Relaxed crystal structures

TiTaMo (P3m1), relaxed in r2SCAN:
{"group": "P3m1", "cell": {"a": 4.498, "c": 2.862}, "sites": [["Ti", "1a", 0, 0, 0], ["Ta", "1b", "1/3", "2/3", 0.4142], ["Mo", "1c", "2/3", "1/3", 0.701]]}

TiVMo (P3m1), relaxed in r2SCAN:
{"group": "P3m1", "cell": {"a": 4.338, "c": 2.789}, "sites": [["Ti", "1a", 0, 0, 0], ["V", "1b", "1/3", "2/3", 0.4064], ["Mo", "1c", "2/3", "1/3", 0.6826]]}

TiNbTc (I4mm), relaxed in r2SCAN:
{"group": "I4mm", "cell": {"a": 3.147, "c": 9.719}, "sites": [["Ti", "2a", 0, 0, 0], ["Nb", "2a", 0, 0, 0.3132], ["Tc", "2a", 0, 0, 0.6567]]}

HfTiTc (I4mm), no spin, relaxed in r2SCAN:
{"group": "I4mm", "cell": {"a": 3.219, "c": 10.019}, "sites": [["Ti", "2a", 0, 0, 0], ["Hf", "2a", 0, 0, 0.2988], ["Tc", "2a", 0, 0, 0.6368]]}

TiTaCo (I4mm), relaxed in PBEsol:
{"group": "I4mm", "cell": {"a": 2.999, "c": 9.652}, "sites": [["Ti", "2a", 0, 0, 0], ["Ta", "2a", 0, 0, 0.3098], ["Co", "2a", 0, 0, 0.65]]}

TiNbTc (P3m1), relaxed in r2SCAN:
{"group": "P3m1", "cell": {"a": 4.369, "c": 2.917}, "sites": [["Ti", "1a", 0, 0, 0], ["Nb", "1b", "1/3", "2/3", 0.3844], ["Tc", "1c", "2/3", "1/3", 0.6826]]}

TiTaMo (Cm), relaxed in r2SCAN:
{"group": "Cm", "cell": {"a": 4.565, "b": 4.548, "c": 5.256, "beta": 113.1}, "sites": [["Ti", "2a", 0, 0, 0], ["Ta", "2a", 0.3272, 0, 0.6241], ["Mo", "2a", 0.6639, 0, 0.3157]]}

TiNbAl (I4mm), relaxed in PBEsol:
{"group": "I4mm", "cell": {"a": 3.373, "c": 8.714}, "sites": [["Ti", "2a", 0, 0, 0], ["Nb", "2a", 0, 0, 0.333], ["Al", "2a", 0, 0, 0.6663]]}

TiNbMo (P3m1), relaxed in PBEsol:
{"group": "P3m1", "cell": {"a": 4.468, "c": 2.815}, "sites": [["Ti", "1a", 0, 0, 0], ["Nb", "1b", "1/3", "2/3", 0.3866], ["Mo", "1c", "2/3", "1/3", 0.6743]]}

ZrTiTc (P3m1), relaxed in PBEsol:
{"group": "P3m1", "cell": {"a": 4.379, "c": 3.057}, "sites": [["Ti", "1a", 0, 0, 0], ["Zr", "1b", "1/3", "2/3", 0.4128], ["Tc", "1c", "2/3", "1/3", 0.7272]]}
